Relaxed structures from a DFT study of these cases:
- an O vacancy near the interface of amorphous Al2O3 on amorphous InGa3Zn2O8
- an O vacancy with added N near the interface of amorphous Al2O3 on amorphous InGa3Zn2O8

They can include metastable forms and reference structures, such as a clean host or a free molecule. Learned potentials proposed many of the starting structures, and made any amorphous part.

A periodic cell (Al52Ga30In10NO157Zn20, charge +3), relaxed in r2SCAN:
270
Lattice="11 0 0 0 11 0 0 0 25.3497" pbc="T T T"
Ga 8.446 3.716 0.009
O 9.691 5.11 0.007
N 0.375 7.694 0.268
O 7.49 9.163 0.298
In 2.467 3.816 0.395
Zn 7.129 0.097 0.53
Zn 3.662 0.72 0.647
O 5.704 7.013 0.86
Ga 3.725 7.154 0.936
Ga 5.577 5.003 0.989
O 5.733 3.088 1.162
O 1.023 8.431 1.224
O 3.732 5.305 1.271
In 10.972 5.922 1.416
Ga 8.848 8.674 1.432
O 0.084 0.775 1.46
O 3.295 10.128 1.624
Zn 1.397 10.268 1.553
O 2.908 2.221 1.68
O 8.752 3.307 1.769
Zn 10.568 2.722 2.132
O 6.17 0.333 2.21
O 8.794 10.356 2.22
O 0.769 4.238 2.367
O 9.702 7.4 2.514
Ga 6.02 2.073 2.62
O 3.978 7.788 2.662
O 6.148 5.343 2.816
Ga 5.726 7.205 3.142
Ga 10.139 0.156 3.174
Zn 7.981 4.249 3.243
O 7.304 8.13 3.165
Ga 3.759 9.81 3.351
Ga 2.839 1.993 3.479
O 1.114 6.623 3.527
O 0.428 9.852 3.514
Ga 0.006 8.066 3.734
In 7.129 10.17 3.667
O 4.641 2.523 3.864
O 7.257 2.519 3.904
O 10.111 1.83 4.01
Zn 4.814 4.55 3.962
O 2.817 0.3 4.062
Ga 1.342 4.733 4.068
Zn 2.931 7.048 4.247
Zn 8.536 7.089 4.246
O 5.277 9.773 4.392
O 1.764 2.882 4.642
O 3.134 5.146 4.674
O 8.564 5.293 4.676
O 2.87 8.844 4.935
O 8.784 10.762 4.868
O 5.121 7.188 4.996
Ga 8.391 1.629 5.074
Zn 1.583 10.357 5.11
O 9.998 7.953 5.339
Ga 5.489 2.408 5.574
O 5.906 4.21 5.671
Zn 10.814 2.861 5.786
O 0.557 4.711 5.777
O 6.699 1.073 5.948
Ga 4.525 8.825 5.92
Zn 4.839 5.889 6.348
O 8.908 2.766 6.451
In 2.47 3.833 6.584
In 7.768 4.84 6.576
Zn 10.78 6.294 6.627
O 0.523 10.237 6.648
O 4.063 2.393 6.749
In 9.262 9.619 6.665
O 4.537 10.439 6.939
O 7.195 9.191 7.1
O 1.445 7.033 7.332
Ga 6.322 10.79 7.274
O 0.992 2.426 7.448
O 9.278 5.761 7.593
O 6.299 6.106 7.613
O 3.709 5.091 7.719
O 4.228 8.061 7.728
Ga 0.936 8.691 7.749
Zn 1.485 0.528 7.826
O 9.017 0.209 8.123
O 10.174 8.65 8.335
Ga 4.522 1.924 8.463
In 8.14 2.127 8.452
O 6.207 1.139 8.604
Ga 3.891 9.829 8.648
O 7.179 3.99 8.672
Zn 2.956 6.708 8.678
In 6.236 7.869 8.751
O 2.038 9.633 8.811
O 3.229 0.755 8.93
Ga 5.448 4.858 8.869
Ga 0.422 2.763 9.229
Zn 8.916 5.098 9.346
O 9.675 3.212 9.519
O 5.532 9.715 9.57
O 0.324 0.91 9.745
O 4.61 3.31 9.669
O 1.695 3.982 9.775
O 4.902 6.316 9.93
Ga 9.551 7.887 9.867
Ga 9.664 10.973 9.862
O 7.823 7.317 9.951
Zn 2.006 0.147 10.42
Zn 6.333 0.234 10.535
O 10.113 6.252 10.459
O 2.14 7.005 10.539
O 8.239 1.022 10.557
Ga 3.159 3.375 10.809
O 9.88 9.46 10.932
In 0.861 5.447 11.163
O 3.058 9.833 11.283
O 2.508 1.817 11.555
In 9.175 2.598 11.681
Ga 4.5 6.399 11.742
Zn 7.902 6.355 11.738
O 0.018 3.58 11.945
Ga 2.238 8.332 11.862
O 5.364 1.035 12.014
O 3.549 4.73 12.012
O 8.208 4.47 12.095
O 6.127 6.938 12.397
Zn 3.755 0.149 12.55
O 10.349 1.118 12.818
Ga 1.139 1.587 12.836
Ga 9.907 9.114 12.811
O 3.526 7.497 12.94
O 8.538 7.874 12.946
O 0.686 8.36 12.972
O 0.705 5.672 13.275
Ga 6.209 1.888 13.375
O 2.037 0.093 13.506
Ga 6.778 8.276 13.536
O 8.059 2.148 13.608
O 5.996 3.7 13.637
Al 0.079 4.098 13.663
Al 7.83 4.128 13.804
Zn 4.118 4.187 13.753
O 6.579 10.068 13.766
O 1.298 2.901 14.078
Al 0.762 7.091 14.261
O 9.739 10.057 14.387
Ga 9.475 0.975 14.579
O 9.57 4.096 14.576
O 7.518 5.64 14.774
Al 3.783 7.536 14.774
O 4.243 5.747 15.009
O 5.543 1.391 15.082
O 5.798 7.653 15.087
O 3.408 9.321 15.098
Al 2.048 10.508 15.155
O 2.141 6.84 15.275
O 10.374 7.315 15.287
Al 6.508 10.877 15.305
O 3.32 3.48 15.491
Al 5.909 5.827 15.625
Al 8.821 6.516 15.695
Al 1.472 2.567 15.848
O 8.111 0.395 15.905
O 10.566 1.958 15.893
Al 2.607 5.18 15.9
Al 9.985 9.027 15.883
O 2.297 1.01 16.041
O 0.7 9.702 16.038
Al 4.835 2.737 16.121
O 8.313 8.239 16.07
O 0.892 4.327 16.16
Al 9.882 3.623 16.394
O 5.872 4.157 16.466
O 5.789 9.851 16.525
Al 6.632 8.247 16.724
Al 4.121 9.389 16.743
O 8.178 2.911 16.938
O 9.05 5.23 16.932
O 4.176 7.692 17.089
O 6.754 6.402 17.189
Al 7.392 4.454 17.353
Al 8.089 1.252 17.465
O 4.388 1.971 17.604
O 2.955 10.249 17.627
O 2.735 5.353 17.657
Al 1.2 9.665 17.775
Al 2.754 1.074 17.897
O 1.631 2.593 17.85
Al 1.247 4.41 18.203
Al 2.985 7.024 18.194
O 1.519 8.002 18.237
O 10.304 9.137 18.151
O 6.646 0.684 18.331
O 10.368 3.509 18.273
O 6.974 8.585 18.448
O 9.464 0.852 18.512
O 0.181 5.778 18.535
O 0.988 0.26 18.614
Al 0.02 1.862 18.598
Al 7.357 6.89 18.921
Al 10.873 7.468 18.944
Al 9.56 5.115 18.98
Al 5.204 1.605 19.139
O 7.608 4.784 19.1
O 9.093 6.908 19.159
Al 6.499 10.112 19.323
Al 9.569 10.275 19.361
O 3.492 1.008 19.642
O 4.861 9.377 19.655
O 3.502 6.878 19.875
O 5.956 2.951 20.122
O 6.063 6.488 20.099
O 1.863 4.441 20.191
O 8.053 10.108 20.233
O 0.549 1.952 20.337
Al 1.097 0.191 20.48
Al 6.218 4.732 20.477
O 5.749 0.462 20.591
O 0.455 7.376 20.643
O 2.266 9.809 20.554
Al 3.933 10.566 20.633
Al 5.044 7.894 20.655
O 9.83 4.826 20.803
O 10.585 10.284 20.779
Al 3.029 5.575 20.933
Al 1.368 3.131 21.311
Al 6.564 1.791 21.416
Al 1.9 8.245 21.422
O 4.471 4.704 21.509
Al 0.23 5.803 21.594
O 8.286 2.12 21.716
O 6.348 8.614 21.73
Al 8.84 3.835 21.879
O 3.725 8.225 21.901
Al 7.736 9.599 21.894
O 7.293 4.779 21.975
O 2.013 6.35 22.23
O 1.131 0.355 22.29
O 2.758 2.467 22.265
O 0.551 4.138 22.485
O 4.009 10.966 22.49
Al 10.825 10.096 22.599
Al 4.214 3.384 22.668
O 9.234 9.098 22.725
O 5.725 2.455 22.83
O 7.197 0.058 22.909
O 1.006 8.714 22.975
Al 2.571 0.835 23.053
O 10.583 6.43 23.2
Al 8.6 1.428 23.409
Al 6.821 5.673 23.421
Al 4.255 7.895 23.482
Al 5.47 10.719 23.48
O 9.282 3.408 23.577
O 5.402 6.61 23.662
Al 9.433 7.656 23.713
O 10.097 0.517 23.876
Al 1.338 7.054 23.943
O 7.838 7.006 24.029
Al 10.899 4.376 24.149
O 5.284 9.13 24.237
O 4.137 3.459 24.432
O 2.057 0.698 24.727
Al 5.799 2.566 24.72
O 2.987 7.561 24.666
O 6.754 4.493 24.799
O 5.272 0.801 24.896
O 7.639 1.885 24.882
O 1.315 5.375 24.867
Al 6.481 7.93 24.853
Al 0.355 1.184 25.04
O 0.469 2.928 25.134
O 10.073 8.355 25.287

A periodic cell (Al52Ga30In10NO157Zn20, charge +4, net moment 1 μB), relaxed in r2SCAN:
270
Lattice="11 0 0 0 11 0 0 0 25.3497" pbc="T T T"
Ga 8.448 3.819 0.179
O 7.644 9.284 0.231
O 10.643 9.316 0.25
In 2.575 3.934 0.477
Zn 7.299 0.264 0.719
Zn 3.51 0.654 0.663
Ga 5.642 5.24 1.013
O 6.081 7.092 0.994
O 9.102 5.407 1.067
Ga 3.175 7.269 1.079
O 5.71 3.254 1.227
O 3.772 5.48 1.233
O 0.219 0.8 1.533
In 0.034 6.198 1.469
O 1.451 7.694 1.51
O 9.092 2.769 1.558
O 3.086 10.04 1.597
O 2.891 2.256 1.681
Zn 1.216 9.662 1.696
Zn 0.018 2.817 1.783
Ga 8.421 8.822 1.802
O 5.985 0.378 2.194
O 0.94 4.421 2.307
O 8.624 10.629 2.279
O 9.615 7.588 2.492
Ga 5.924 2.135 2.622
O 3.957 7.842 2.697
Zn 8.232 6 2.763
O 6.16 5.517 2.911
Ga 10.149 0.323 3.044
Ga 5.694 7.366 3.135
O 7.217 8.377 3.181
Zn 8.796 3.417 3.314
Ga 3.643 9.835 3.335
Ga 2.786 2.014 3.482
O 0.188 9.772 3.485
In 6.958 10.396 3.817
O 7.277 2.298 3.88
O 4.583 2.577 3.898
Zn 4.807 4.623 3.941
O 0.822 6.629 3.872
O 2.647 0.31 4.008
Ga 10.612 8.025 4.029
Ga 1.28 4.779 4.139
O 10.013 1.842 4.178
Zn 2.723 7.128 4.194
O 8.793 5.022 4.317
O 5.114 9.877 4.426
O 1.728 2.949 4.623
O 3.124 5.256 4.69
O 2.776 8.872 4.962
Zn 1.413 10.324 5.046
O 8.654 10.704 5.007
O 5.151 7.299 5.065
Ga 8.309 1.514 5.274
Ga 5.407 2.423 5.607
O 5.895 4.218 5.636
O 10.029 7.987 5.722
Zn 10.759 2.834 5.843
O 0.524 4.678 5.892
Ga 4.434 8.884 5.947
O 6.565 1.058 6.027
In 7.815 4.87 6.195
Zn 4.752 5.947 6.297
O 8.783 2.824 6.5
In 2.399 3.859 6.642
Zn 10.73 6.303 6.648
O 0.479 10.301 6.667
O 3.987 2.441 6.777
In 9.102 9.583 6.751
O 4.449 10.46 7.013
O 7.065 9.18 7.207
Ga 6.233 10.792 7.426
O 0.933 2.424 7.463
O 9.117 5.748 7.466
O 6.276 6.067 7.54
O 1.326 7.046 7.474
O 3.702 5.149 7.698
Ga 0.812 8.74 7.738
Zn 1.482 0.541 7.789
O 4.191 8.052 7.761
O 8.847 0.275 8.104
Ga 4.422 1.929 8.489
In 8.044 2.225 8.512
O 10.103 8.863 8.506
O 6.128 1.221 8.665
Zn 2.878 6.769 8.695
Ga 3.812 9.82 8.715
O 7.079 4.111 8.817
In 6.184 7.869 8.774
O 1.969 9.603 8.833
O 3.136 0.761 8.947
Ga 5.343 4.864 8.877
Ga 0.339 2.766 9.235
Zn 8.771 5.2 9.278
O 9.607 3.285 9.515
O 5.51 9.765 9.563
O 4.5 3.337 9.659
O 0.221 0.919 9.753
O 1.633 3.99 9.751
Ga 9.585 10.946 9.803
O 4.883 6.348 9.916
O 7.796 7.243 9.923
Ga 9.499 7.932 9.963
O 10.11 6.261 10.343
Zn 1.88 0.113 10.402
Zn 6.317 0.265 10.564
O 8.2 1.051 10.556
O 2.155 6.98 10.581
Ga 3.071 3.386 10.818
O 9.759 9.503 11.011
In 0.803 5.457 11.143
O 3.03 9.838 11.228
O 2.454 1.807 11.529
In 9.157 2.596 11.683
Ga 4.449 6.406 11.724
Zn 7.837 6.321 11.755
O 0.007 3.57 11.94
Ga 2.212 8.349 11.858
O 5.34 1.068 12.019
O 3.529 4.729 12.01
O 8.213 4.471 12.124
O 6.084 6.946 12.387
Zn 3.72 0.186 12.469
O 10.327 1.119 12.845
Ga 1.11 1.584 12.827
O 3.506 7.515 12.926
Ga 9.87 9.119 12.864
O 8.524 7.838 12.953
O 0.664 8.362 12.964
O 0.685 5.675 13.263
Ga 6.204 1.887 13.384
O 2.029 0.08 13.452
Ga 6.769 8.268 13.534
O 8.051 2.151 13.618
O 5.992 3.697 13.658
Al 0.079 4.096 13.655
Zn 4.121 4.178 13.736
O 6.597 10.065 13.749
Al 7.83 4.108 13.824
O 1.301 2.897 14.069
Al 0.767 7.094 14.255
O 9.737 10.044 14.441
Ga 9.485 0.961 14.594
O 9.582 4.085 14.589
Al 3.789 7.523 14.733
O 7.519 5.623 14.784
O 4.248 5.74 14.992
O 5.548 1.38 15.088
O 5.791 7.648 15.086
O 3.451 9.309 15.066
Al 2.096 10.499 15.089
O 2.154 6.834 15.265
O 10.397 7.298 15.304
Al 6.523 10.871 15.288
O 3.332 3.469 15.486
Al 5.91 5.829 15.623
Al 8.84 6.501 15.671
Al 1.511 2.551 15.829
O 8.109 0.41 15.895
O 10.591 1.942 15.918
Al 2.626 5.173 15.886
Al 10.011 9.003 15.944
O 2.355 0.989 16
O 8.315 8.21 16.033
O 0.774 9.67 15.954
Al 4.856 2.738 16.113
O 0.915 4.314 16.16
Al 9.899 3.615 16.391
O 5.876 4.164 16.472
O 5.832 9.841 16.523
Al 6.67 8.242 16.72
Al 4.168 9.365 16.698
O 8.188 2.919 16.948
O 9.064 5.228 16.934
O 4.196 7.689 17.125
O 6.755 6.408 17.192
Al 7.4 4.466 17.341
Al 8.105 1.256 17.446
O 4.435 1.979 17.614
O 2.754 5.341 17.648
O 3.037 10.229 17.616
Al 1.275 9.654 17.66
O 1.67 2.56 17.811
Al 2.82 1.055 17.853
O 10.259 9.104 17.948
Al 1.252 4.374 18.154
Al 2.957 7.022 18.16
O 1.495 8.006 18.176
O 6.682 0.678 18.339
O 10.397 3.477 18.262
O 7.053 8.6 18.448
O 1.043 0.217 18.505
O 9.493 0.813 18.461
Al 0.052 1.812 18.512
O 0.191 5.744 18.516
Al 7.378 6.876 18.904
Al 10.885 7.439 18.89
Al 9.565 5.09 18.968
Al 5.263 1.612 19.148
O 7.621 4.821 19.09
O 9.12 6.909 19.164
Al 9.586 10.206 19.228
Al 6.585 10.129 19.323
O 3.546 0.983 19.636
O 5.016 9.357 19.79
O 3.245 6.921 19.904
O 6.016 6.477 20.049
O 6.056 2.959 20.113
O 1.861 4.338 20.115
Al 1.201 0.094 20.343
O 0.586 1.825 20.261
O 8.136 10.143 20.252
Al 6.26 4.736 20.481
O 2.413 9.742 20.497
O 10.743 10.045 20.52
O 5.824 0.507 20.633
O 0.529 7.298 20.574
Al 4.036 10.577 20.657
O 9.816 4.796 20.797
Al 3.059 5.45 20.827
Al 5.279 7.919 20.801
Al 2.17 8.049 21.147
Al 1.4 3.005 21.215
O 4.493 4.633 21.435
Al 6.607 1.869 21.461
Al 0.275 5.714 21.457
O 6.613 8.457 21.817
O 3.893 8.069 21.93
Al 7.843 9.616 21.915
O 8.306 2.23 21.995
O 7.298 4.835 21.998
Al 8.879 3.945 22.05
O 1.111 0.198 22.197
O 2.759 2.378 22.222
O 2.066 6.112 22.166
Al 0.055 9.752 22.256
O 0.546 3.983 22.385
O 4.032 10.909 22.505
Al 4.186 3.352 22.652
O 9.405 9.099 22.662
O 5.694 2.455 22.85
O 1.214 8.52 22.78
Al 2.536 0.739 23.005
O 7.21 10.995 22.975
O 10.643 6.359 23.077
Al 8.461 1.256 23.539
Al 6.88 5.693 23.486
Al 9.5 7.585 23.565
Al 4.312 7.881 23.577
Al 5.448 10.779 23.606
Al 1.45 6.933 23.688
O 9.328 4.017 23.829
O 5.488 6.638 23.81
Al 0.086 4.289 24.028
O 7.945 7.018 24.03
O 10.018 0.754 24.06
O 5.326 9.152 24.284
O 4.096 3.558 24.4
O 2.941 7.503 24.586
O 2.021 0.653 24.66
Al 5.747 2.65 24.778
O 6.766 4.516 24.842
O 5.138 0.905 24.933
O 7.537 1.954 24.897
O 1.119 5.499 24.906
Al 6.59 7.985 24.899
Al 0.372 1.143 25.085
O 0.616 2.958 25.129
N 10.494 8.199 25.099

A periodic cell (Al52Ga30In10NO157Zn20, charge +2, net moment 1 μB), relaxed in r2SCAN:
270
Lattice="11 0 0 0 11 0 0 0 25.3497" pbc="T T T"
Ga 8.475 4.103 0.178
O 7.704 9.32 0.231
O 10.683 9.13 0.448
In 2.544 3.904 0.456
O 5.603 7.047 0.561
Zn 7.248 0.27 0.684
Zn 3.514 0.659 0.654
Ga 5.608 5.163 0.975
O 9.121 5.665 1.033
Ga 3.542 7.222 0.994
O 5.781 3.179 1.179
O 3.768 5.353 1.299
O 0.13 0.913 1.473
O 8.999 3.004 1.542
In 0.16 6.239 1.503
Ga 8.928 8.973 1.533
Zn 1.322 9.425 1.641
O 3.105 10.075 1.617
O 2.895 2.24 1.668
Zn 10.919 2.871 1.74
O 1.8 7.51 1.738
O 6.048 0.333 2.219
O 0.916 4.398 2.321
O 8.742 10.662 2.262
O 9.812 7.694 2.503
Ga 5.993 2.105 2.613
O 4.17 7.915 2.656
O 6.178 5.591 2.776
Zn 8.293 6.293 2.813
O 7.348 8.203 2.934
Ga 10.262 0.371 3.065
Zn 8.721 3.625 3.318
Ga 3.78 9.837 3.312
Ga 5.762 7.381 3.375
Ga 2.852 2.016 3.472
O 0.303 9.82 3.491
In 7.119 10.202 3.686
O 7.328 2.372 3.841
O 4.642 2.612 3.841
Zn 4.809 4.676 3.841
Zn 2.63 7.169 3.808
O 0.73 6.589 3.95
O 2.854 0.325 4.07
Ga 1.343 4.762 4.145
Ga 10.678 8.093 4.103
O 10.044 1.887 4.166
O 8.712 5.194 4.346
O 5.281 9.753 4.399
O 3.139 5.361 4.504
O 1.833 2.948 4.641
O 2.853 8.814 4.849
Zn 1.571 10.322 5.042
O 8.675 10.711 4.991
Ga 8.312 1.536 5.202
O 5.315 7.257 5.168
Ga 5.423 2.481 5.569
O 5.894 4.266 5.566
O 10.022 8.024 5.762
Zn 10.693 2.877 5.894
O 0.559 4.645 5.889
Ga 4.444 8.79 5.915
O 6.57 1.107 5.974
In 7.764 4.993 6.267
Zn 4.737 5.879 6.329
O 8.752 2.836 6.469
Zn 10.76 6.283 6.628
O 0.578 10.269 6.642
In 2.394 3.795 6.672
O 4.034 2.422 6.773
In 9.129 9.633 6.772
O 4.423 10.408 6.937
O 7.093 9.224 7.219
Ga 6.195 10.807 7.279
O 0.922 2.388 7.479
O 9.194 5.701 7.495
O 1.312 7.03 7.523
O 6.268 6.036 7.595
O 3.644 5.092 7.709
O 4.16 8.031 7.739
Zn 1.521 0.525 7.781
Ga 0.834 8.729 7.762
O 8.974 0.316 8.096
Ga 4.462 1.92 8.492
In 8.051 2.192 8.494
O 10.125 8.896 8.534
O 6.136 1.134 8.628
Zn 2.891 6.703 8.701
In 6.176 7.838 8.729
Ga 3.826 9.777 8.665
O 3.166 0.745 8.928
O 7.121 4.001 8.947
Ga 5.439 4.85 8.892
O 1.988 9.588 8.869
Ga 0.362 2.72 9.262
Zn 8.784 5.124 9.271
O 9.636 3.224 9.536
O 5.452 9.684 9.601
O 4.525 3.32 9.665
O 0.259 0.891 9.809
O 1.637 3.963 9.775
Ga 9.622 10.923 9.817
O 4.852 6.314 9.924
O 7.772 7.308 9.953
Ga 9.493 7.916 9.95
Zn 1.927 0.086 10.404
O 10.06 6.238 10.386
Zn 6.304 0.197 10.532
O 8.199 0.986 10.561
O 2.127 6.961 10.605
Ga 3.097 3.376 10.818
O 9.783 9.476 11.029
In 0.78 5.433 11.142
O 3.009 9.823 11.309
O 2.477 1.801 11.552
In 9.139 2.572 11.666
Zn 7.853 6.31 11.731
Ga 4.45 6.391 11.731
Ga 2.203 8.319 11.888
O 5.346 1.026 12.016
O 0.001 3.543 11.95
O 3.529 4.713 12.028
O 8.22 4.456 12.137
O 6.09 6.907 12.4
Zn 3.711 0.179 12.512
Ga 1.107 1.589 12.829
O 10.321 1.12 12.862
Ga 9.864 9.1 12.872
O 3.511 7.493 12.951
O 8.524 7.817 12.982
O 0.658 8.351 13.003
O 0.645 5.664 13.271
Ga 6.193 1.872 13.374
O 2.015 0.101 13.506
Ga 6.761 8.244 13.531
O 8.038 2.133 13.622
O 5.983 3.682 13.661
Al 0.056 4.077 13.658
Al 7.825 4.095 13.827
Zn 4.11 4.172 13.754
O 6.593 10.04 13.762
O 1.288 2.897 14.087
Al 0.744 7.071 14.273
O 9.732 10.038 14.447
Ga 9.475 0.96 14.602
O 9.568 4.058 14.601
O 7.514 5.614 14.786
Al 3.776 7.519 14.765
O 4.237 5.731 15.018
O 5.535 1.367 15.087
O 5.786 7.634 15.09
O 3.413 9.305 15.098
Al 2.062 10.502 15.138
O 2.137 6.818 15.271
O 10.382 7.297 15.332
Al 6.511 10.858 15.293
O 3.321 3.462 15.505
Al 5.905 5.812 15.626
Al 8.816 6.504 15.694
O 8.1 0.396 15.907
O 10.581 1.938 15.938
Al 1.492 2.555 15.85
Al 2.613 5.168 15.908
Al 9.997 9.007 15.949
O 2.329 0.996 16.04
O 0.732 9.686 16.023
Al 4.844 2.72 16.125
O 8.308 8.219 16.072
O 0.905 4.317 16.181
Al 9.883 3.609 16.406
O 5.87 4.146 16.473
O 5.802 9.832 16.518
Al 6.639 8.231 16.727
Al 4.137 9.373 16.733
O 9.05 5.218 16.933
O 8.174 2.901 16.953
O 4.179 7.684 17.112
O 6.751 6.389 17.185
Al 7.393 4.452 17.349
Al 8.08 1.239 17.466
O 4.422 1.968 17.626
O 2.99 10.237 17.636
O 2.738 5.351 17.666
Al 1.24 9.655 17.74
O 1.653 2.575 17.843
Al 2.793 1.065 17.893
O 10.274 9.117 18.068
Al 1.239 4.397 18.185
Al 2.974 7.023 18.197
O 1.501 7.99 18.206
O 6.655 0.645 18.336
O 10.375 3.49 18.273
O 9.466 0.833 18.495
Al 0.029 1.833 18.542
O 0.163 5.758 18.532
O 6.991 8.571 18.451
O 0.994 0.232 18.57
Al 7.345 6.866 18.922
Al 10.86 7.449 18.914
Al 9.544 5.091 18.999
O 7.616 4.791 19.091
Al 5.249 1.58 19.163
O 9.088 6.9 19.172
Al 6.52 10.086 19.343
Al 9.573 10.249 19.314
O 3.528 0.987 19.651
O 4.893 9.362 19.681
O 3.405 6.926 19.914
O 5.989 6.437 20.022
O 6.074 2.913 20.115
O 1.843 4.427 20.141
O 8.085 10.111 20.235
O 0.568 1.907 20.281
Al 1.115 0.153 20.427
Al 6.216 4.707 20.468
O 2.289 9.787 20.497
O 5.805 0.463 20.627
O 0.477 7.357 20.599
Al 3.953 10.536 20.65
Al 5.065 7.862 20.681
O 10.611 10.227 20.715
O 9.812 4.805 20.825
Al 3.033 5.531 20.901
Al 1.419 3.069 21.224
Al 1.986 8.192 21.327
O 4.442 4.57 21.352
Al 6.618 1.814 21.459
Al 0.25 5.777 21.51
O 6.456 8.48 21.642
O 3.762 8.275 21.909
Al 7.76 9.528 21.869
O 8.33 2.197 21.999
O 7.276 4.799 21.973
Al 8.849 3.943 22.054
O 1.134 0.335 22.235
O 2.778 2.444 22.229
O 2.015 6.298 22.203
O 0.597 4.063 22.396
Al 10.865 10.052 22.525
O 4.015 10.954 22.485
Al 4.22 3.384 22.657
O 9.271 9.08 22.722
O 5.717 2.447 22.845
O 1.044 8.697 22.869
O 7.183 10.963 22.906
Al 2.571 0.824 23.015
O 10.567 6.357 23.117
O 5.192 6.355 23.272
Al 6.744 5.716 23.394
Al 8.479 1.156 23.495
Al 4.287 7.792 23.479
Al 5.435 10.733 23.535
Al 9.432 7.596 23.67
O 9.325 4.039 23.823
O 10.098 0.502 23.887
Al 1.298 7.129 23.875
Al 0.081 4.361 24.014
O 7.773 7.068 23.994
O 5.368 9.075 24.153
O 4.12 3.493 24.419
O 2.938 7.573 24.593
O 2.039 0.681 24.664
Al 5.792 2.57 24.755
O 6.767 4.57 24.813
O 5.169 0.82 24.916
O 7.583 1.837 24.851
O 1.137 5.49 24.939
Al 0.376 1.133 25.048
N 10.723 7.998 25.035
Al 6.611 8.102 24.959
O 0.549 2.947 25.057
